Relaxed point defects in ZnK2O2 (Ibam)

Each is one defect in a periodic cell, named by the atoms that it adds and removes. Nearby atoms may have rearranged, and its site needn't be the most stable one. Unless it was free, the lattice is the bulk crystal's, which may come from another functional.

Zn in place of one O atom (K20O19Zn11, charge -1, atomic moments summing to 0.7 μB), loosely relaxed in r2SCAN:
50
Lattice="2.9755 -5.2192 8.0604 2.9755 5.2192 8.0604 -8.9264 -5.2192 2.6868" pbc="T T T"
Zn 0.025 0.228 1.574
K -4.676 -3.421 2.713
K -2.019 -1.61 2.678
O 1.004 -1.125 2.833
Zn 0.043 -0.051 4.155
O -3.929 -4.174 5.316
K -0.92 -3.63 5.335
K -3.777 -1.524 5.361
O -1.153 -1.042 5.479
O 1.172 0.883 5.504
K -6.517 -3.458 5.687
Zn -2.982 -5.19 6.711
Zn -0.02 -0.121 6.782
O -5.074 -1.217 7.794
O -1.854 -4.202 8.013
K 0.777 -3.781 7.951
K -6.769 -7.05 8.072
O -4.095 -6.148 8.053
K -2.334 -1.581 8.15
O 1.009 -1.178 8.126
O -0.985 1.024 8.101
K 1.978 1.626 8.098
O 1.954 4.211 8.073
K -5.125 -3.703 8.29
Zn -2.884 -5.246 9.373
Zn -0.041 -0.139 9.435
Zn -4.666 -9.126 10.698
K -5.291 -6.382 10.707
O -1.682 -6.054 10.712
O -3.979 -4.13 10.671
K -0.814 -3.531 10.66
K 2.235 -1.76 10.666
O 1.118 0.878 10.723
K 3.721 1.52 10.684
O -1.213 -0.975 10.797
K -3.948 -1.576 10.906
O 1.713 -4.327 11.02
Zn -2.907 -5.159 12.021
Zn 0.057 -0.136 12.093
O -4.107 -6.155 13.234
O 4.558 0.827 13.252
O -1.916 -4.125 13.43
K 0.807 -3.708 13.35
K 3.785 -1.684 13.388
K -2.234 -1.479 13.434
O 1.074 -1.108 13.482
Zn -3.073 -5.199 14.668
K -0.636 -3.486 15.834
K 2.24 -1.544 16.06
Zn -2.965 -5.187 17.243

Zn in place of one O atom (K20O19Zn11, charge -3, atomic moments summing to 0.7 μB), loosely relaxed in r2SCAN:
50
Lattice="2.9755 -5.2192 8.0604 2.9755 5.2192 8.0604 -8.9264 -5.2192 2.6868" pbc="T T T"
K -1.845 -1.499 2.485
Zn -7.215 -4.184 2.558
K -4.408 -3.349 2.677
O 1.009 -1.276 2.912
Zn 0.136 -0.027 4.052
O -3.837 -4.172 5.257
O -1.141 -1.019 5.314
K -0.898 -3.569 5.418
K -3.661 -1.518 5.386
O 1.176 0.855 5.469
K -6.292 -3.338 5.69
Zn -3.005 -5.213 6.684
Zn -0.047 -0.266 6.701
O -5.046 -1.363 7.66
O 1.6 4.074 7.759
K -6.676 -7.061 7.998
O -4.028 -6.206 8.043
O -1.991 -4.107 8.015
O 1.117 -1.151 8.026
O -0.988 0.92 8.014
K 1.898 1.505 7.994
K 0.559 -3.707 8.148
K -5.126 -3.777 8.313
K -2.585 -1.464 8.625
Zn -2.871 -5.227 9.393
Zn 0.021 -0.178 9.354
Zn 3.11 -4.347 9.633
O 1.161 0.943 10.633
K -5.176 -6.64 10.684
O -1.636 -6.027 10.719
O -4.011 -4.21 10.704
K 2.258 -1.608 10.708
O -0.863 -1.118 10.782
K 3.724 1.431 10.757
K -0.817 -3.595 10.899
O 1.744 -4.178 11.027
K -4.768 -1.783 11.077
Zn -2.908 -5.208 12.061
Zn 0.187 -0.091 12.075
K -2.346 -1.385 13.056
O 4.554 0.84 13.217
O -4.109 -6.156 13.267
O -1.89 -4.127 13.431
K 0.948 -3.656 13.432
K 3.856 -1.72 13.35
O 1.191 -1.041 13.491
Zn -3.013 -5.24 14.736
K -0.701 -3.562 15.807
K 2.072 -1.643 16.025
Zn -3.209 -4.985 17.469

Zn in place of one K atom (K19O20Zn11, charge +1), relaxed in r2SCAN:
50
Lattice="2.9755 -5.2192 8.0604 2.9755 5.2192 8.0604 -8.9264 -5.2192 2.6868" pbc="T T T"
Zn -0.14 0.204 1.351
K -5.157 -3.703 2.728
K -2.142 -1.671 2.672
Zn 0.028 -0.035 3.995
O -7.854 -6.139 5.164
O -4.02 -4.19 5.281
K -0.758 -3.64 5.269
O 1.168 0.991 5.294
K -6.713 -3.681 5.373
K -3.662 -1.581 5.402
O -0.98 -1.035 5.412
Zn -2.963 -5.148 6.688
Zn 0.124 0.023 6.675
O -4.133 -6.248 7.862
K -6.715 -6.801 7.951
K -5.086 -3.567 8.006
O 1.398 -0.975 8.035
O 1.944 4.42 8
K 0.63 -3.485 8.102
K -2.113 -1.51 8.101
O -0.854 1.013 8.071
K 2.118 1.701 8.089
O -2.143 -4.176 8.238
O -4.711 -0.735 8.285
Zn -3.159 -5.529 9.394
Zn 0.142 -0.031 9.427
O -1.895 -6.338 10.687
K -3.953 -1.687 10.735
O -1.044 -1.035 10.692
K 3.919 1.493 10.72
O -5.299 -8.647 10.786
Zn -5.59 -6.715 10.753
O -4.569 -5.062 10.818
O 1.741 -4.267 10.846
K -0.957 -3.748 10.769
O 1.237 0.928 10.758
K 2.3 -1.687 10.864
Zn -3.057 -5.637 12.118
Zn 0.069 -0.048 12.072
O -1.964 -4.29 13.259
O 4.846 1.074 13.319
K 0.847 -3.618 13.375
K -2.106 -1.616 13.38
K 3.924 -1.565 13.485
O 1.164 -0.971 13.479
O -3.919 -6.381 13.692
Zn -2.827 -5.166 14.82
K -0.627 -3.513 16.136
K 2.207 -1.504 16.081
Zn -3.02 -4.876 17.467

One O vacancy (K48O47Zn24, charge +2), relaxed in r2SCAN:
119
Lattice="8.9264 -5.2192 -8.0604 -8.9264 -5.2192 -8.0604 5.9509 10.4384 -5.3736" pbc="T T T"
Zn 5.779 -0.241 -20.008
O 4.896 1.014 -18.876
K 3.611 -1.674 -18.577
K 8.221 1.649 -18.6
Zn 3.004 -5.201 -17.475
Zn 5.974 0.045 -17.453
O 4.881 -0.995 -16.188
K 0.785 -6.653 -16.13
O 1.877 -4.191 -16.15
K 5.153 -3.632 -16.106
O 1.101 1.015 -16.101
O 7.075 1.001 -16.138
K 3.771 1.595 -16.07
K 2.108 -1.569 -15.967
K 9.764 1.576 -15.99
Zn 2.968 -5.171 -14.792
Zn -0.024 0.041 -14.759
Zn 5.964 -0.011 -14.788
O 1.859 -6.216 -13.493
K 6.748 -3.608 -13.454
O 7.054 -0.999 -13.451
O 4.857 0.995 -13.473
K -0.812 -6.779 -13.362
O -1.881 -4.217 -13.446
O 4.074 -4.215 -13.44
K 0.791 -3.612 -13.414
K -2.157 -1.589 -13.444
K 3.793 -1.586 -13.384
O 1.089 -0.974 -13.425
O -1.134 1.007 -13.407
O 10.807 1 -13.422
K 2.182 1.59 -13.4
K 8.099 1.611 -13.396
K -0.733 3.528 -13.431
K 5.156 3.625 -13.396
K 11.08 3.629 -13.408
O 1.855 4.238 -13.424
O 7.826 4.24 -13.432
O 13.833 4.239 -13.424
Zn -2.98 -5.192 -12.095
Zn 2.954 -5.233 -12.114
Zn -0.006 0.007 -12.075
Zn 5.944 0.015 -12.105
Zn 2.992 5.207 -12.078
Zn 8.915 5.246 -12.088
K -5.09 -6.811 -10.784
O -1.877 -6.228 -10.762
O 4.036 -6.238 -10.768
O 1.875 -4.219 -10.767
K 5.104 -3.629 -10.775
K -3.76 -1.573 -10.784
K 8.097 -1.566 -10.807
O 4.863 -1.009 -10.765
O -4.828 1 -10.763
O 7.041 1.009 -10.765
O -1.764 4.326 -10.847
K 5.157 6.809 -10.796
K 0.808 -6.794 -10.688
O -4.059 -4.213 -10.726
O 7.859 -4.217 -10.671
K -0.823 -3.616 -10.748
K 2.15 -1.584 -10.743
O -1.098 -0.978 -10.721
O 10.782 -1.001 -10.705
O 1.096 1.021 -10.738
K -2.142 1.61 -10.723
K 3.808 1.592 -10.733
K 9.705 1.588 -10.724
K 0.885 3.64 -10.714
K 6.78 3.647 -10.735
O 4.076 4.228 -10.731
O 10.007 4.229 -10.745
O 7.838 6.249 -10.735
O 1.912 6.261 -10.743
K 11.082 6.817 -10.719
Zn -2.947 -5.255 -9.407
Zn 2.97 -5.208 -9.412
Zn 0.011 0.025 -9.392
Zn 5.962 -0.008 -9.419
Zn 8.929 5.232 -9.391
Zn 2.997 5.259 -9.388
O -1.894 -4.214 -8.059
O 4.085 -4.222 -8.071
K -4.962 -3.582 -8.098
K 0.81 -3.619 -8.085
K 6.679 -3.592 -8.065
K -2.115 -1.577 -8.115
K 3.776 -1.584 -8.086
O -4.852 -0.989 -8.062
O 7.091 -1.009 -8.083
O 4.874 0.981 -8.069
K 2.175 1.602 -8.086
K 8.077 1.639 -8.053
K -0.784 3.632 -8.054
K 5.148 3.629 -8.082
O 1.889 4.235 -8.061
K 6.765 6.828 -8.093
O 1.089 -0.985 -8.036
O -1.099 1.018 -8.033
O 7.816 4.258 -8.046
O 4.099 6.224 -8.022
Zn 0.006 0.022 -6.706
Zn 5.979 -0.035 -6.732
Zn 2.991 5.194 -6.698
K -3.807 -1.554 -5.515
K 3.854 1.584 -5.505
K 2.191 -1.579 -5.412
O 4.869 -1.007 -5.38
K 0.813 3.646 -5.402
K 5.124 6.746 -5.36
O -1.077 -0.978 -5.313
O 1.118 1.014 -5.35
O 4.056 4.196 -5.34
Zn 0.018 0.045 -4.038
Zn 2.95 5.21 -4.011
K -2.344 -1.679 -2.905
K 2.27 1.642 -2.91
O 1.2 -0.894 -2.585
Zn -0.18 -0.254 -1.477
